Relaxed structures from a DFT study of a free-standing (112) film of 8 cation layers cut from tetragonal (P42/nmc) ZrO2; indexed on a 3.6 × 3.6 × 5.2 Å cell, with 3 × (O replaced by 2 F) on each face per 37 Å² cell

They can include metastable forms, forms that only their symmetry keeps from distorting, and reference structures, such as a clean host or a free molecule. Many lattices were held, and may come from another functional. Learned potentials proposed many of the starting structures, and made any amorphous part.

A film (12 F, 26 O and 16 Zr atoms), relaxed in r2SCAN+rVV10:
54
Lattice="5.0837 0 0 0 7.2749 0 0 0 30.7" pbc="T T F"
F 2.536 4.09 7.025
F 2.516 0.305 7.069
F 0.305 0.925 8.688
F 0.395 3.387 8.744
F 3.7 5.833 8.727
Zr 2.276 0.265 8.935
Zr 2.389 4.121 8.892
O 2.983 2.203 9.247
O 1.296 5.776 9.444
Zr 4.716 2.14 10.409
O 3.605 0.204 10.637
O 3.762 4.246 10.771
F 1.285 3.502 10.928
Zr 4.973 5.971 10.89
O 1.062 0.687 11.034
O 3.954 2.125 12.326
O 1.301 5.671 12.344
Zr 2.494 0.503 12.575
Zr 2.634 4.072 12.67
O 3.825 6.059 12.795
O 1.59 2.368 13.118
O 1.273 0.205 14.238
O 3.942 3.939 14.255
Zr 0.034 2.245 14.399
Zr 0.001 5.907 14.477
O 3.802 0.662 14.574
O 1.392 4.384 14.597
O 1.147 2.063 16.103
O 3.82 5.785 16.127
Zr 2.539 0.539 16.225
Zr 2.506 4.201 16.301
O 3.681 2.507 16.447
O 1.266 6.242 16.462
O 0.95 4.078 17.583
O 3.801 0.387 17.906
Zr 4.991 2.374 18.031
Zr 0.046 5.942 18.126
O 1.242 0.777 18.356
O 3.67 4.322 18.375
O 1.478 5.76 19.667
Zr 2.652 0.477 19.811
F 1.254 2.945 19.773
O 3.862 2.202 19.93
O 4.019 6.244 20.063
Zr 2.907 4.309 20.292
O 1.244 0.673 21.256
O 4.64 4.245 21.455
Zr 0.151 2.327 21.808
Zr 0.264 6.184 21.767
F 3.923 0.614 21.973
F 2.145 3.062 21.957
F 2.235 5.524 22.013
F 0.027 6.145 23.633
F 0.002 2.357 23.675

A film (12 F, 26 O and 16 Zr atoms), relaxed in r2SCAN+rVV10:
54
Lattice="5.0837 0 0 0 7.2749 0 0 0 30.6" pbc="T T F"
F 2.504 0.467 6.987
F 2.517 3.925 7.02
F 4.734 4.566 8.641
F 1.339 2.195 8.692
F 4.652 7.03 8.703
Zr 2.657 0.482 8.855
Zr 2.77 3.901 8.884
O 2.06 5.838 9.191
O 3.742 2.138 9.423
Zr 0.331 5.78 10.365
O 1.442 3.852 10.581
O 1.285 0.601 10.724
Zr 0.094 2.331 10.848
F 3.748 7.118 10.886
O 3.989 4.322 10.996
O 3.816 1.998 12.337
O 1.1 5.758 12.282
Zr 2.547 4.168 12.512
Zr 2.419 0.44 12.636
O 1.269 2.434 12.734
O 3.457 6.019 13.104
O 1.031 0.322 14.148
O 3.753 3.852 14.178
Zr 5.02 2.247 14.406
Zr 5.017 5.888 14.397
O 1.209 4.269 14.514
O 3.6 0.749 14.573
O 1.296 2.134 16.082
Zr 2.518 4.132 16.095
O 3.832 5.71 16.113
Zr 2.578 0.479 16.323
O 1.292 6.144 16.333
O 3.899 2.633 16.354
O 4.212 0.479 17.513
O 1.409 4.071 17.849
Zr 0.126 2.336 17.955
Zr 5.067 5.969 18.042
O 1.522 0.681 18.299
O 4.004 4.186 18.359
F 3.791 1.938 19.57
O 3.641 6.337 19.68
Zr 2.494 4.308 19.76
O 1.101 5.826 19.864
O 1.243 2.619 20.023
Zr 2.215 0.515 20.239
O 3.857 4.099 21.235
O 0.466 0.551 21.348
Zr 4.806 5.918 21.663
Zr 5.032 2.5 21.767
F 3.078 1.681 21.866
F 1.174 4.311 21.923
F 2.797 6.516 21.952
F 4.949 6.028 23.538
F 0.273 2.431 23.613

A film (12 F, 26 O and 16 Zr atoms), relaxed in r2SCAN+rVV10:
54
Lattice="5.0837 0 0 0 7.2749 0 0 0 30.7" pbc="T T F"
F 2.703 0.444 6.991
F 2.673 3.908 7.019
F 1.519 2.167 8.682
F 4.909 4.541 8.655
F 4.835 7.013 8.712
Zr 2.842 0.461 8.86
Zr 2.942 3.881 8.88
O 2.244 5.817 9.191
O 3.921 2.124 9.423
Zr 0.52 5.757 10.375
O 1.634 3.813 10.58
O 1.468 0.591 10.726
Zr 0.272 2.311 10.84
F 3.935 7.101 10.902
O 4.185 4.305 11.031
O 1.36 5.733 12.232
O 3.983 1.995 12.344
Zr 2.743 4.152 12.54
Zr 2.578 0.392 12.646
O 1.443 2.425 12.74
O 3.659 6 13.136
O 1.108 0.273 14.058
Zr 0.095 2.227 14.324
O 3.878 3.822 14.314
O 1.351 4.287 14.532
Zr 0.042 5.868 14.511
O 3.674 0.8 14.625
O 1.138 2.002 16.072
Zr 2.586 4.204 16.184
O 3.89 5.788 16.165
Zr 2.639 0.571 16.376
O 1.334 6.255 16.382
O 3.658 2.527 16.638
O 1.124 4.077 17.564
O 3.99 0.376 17.958
Zr 0.04 2.412 18.051
Zr 0.206 5.925 18.158
O 1.447 0.807 18.353
O 3.908 4.343 18.467
O 1.648 5.771 19.666
F 1.397 2.976 19.798
Zr 2.819 0.49 19.858
O 4.013 2.211 19.972
O 4.181 6.263 20.118
Zr 3.067 4.319 20.323
O 1.384 0.678 21.274
O 4.791 4.26 21.508
Zr 0.307 2.342 21.839
Zr 0.404 6.196 21.819
F 4.067 0.637 22.017
F 2.3 3.065 21.987
F 2.371 5.537 22.042
F 0.178 2.357 23.709
F 0.133 6.168 23.679
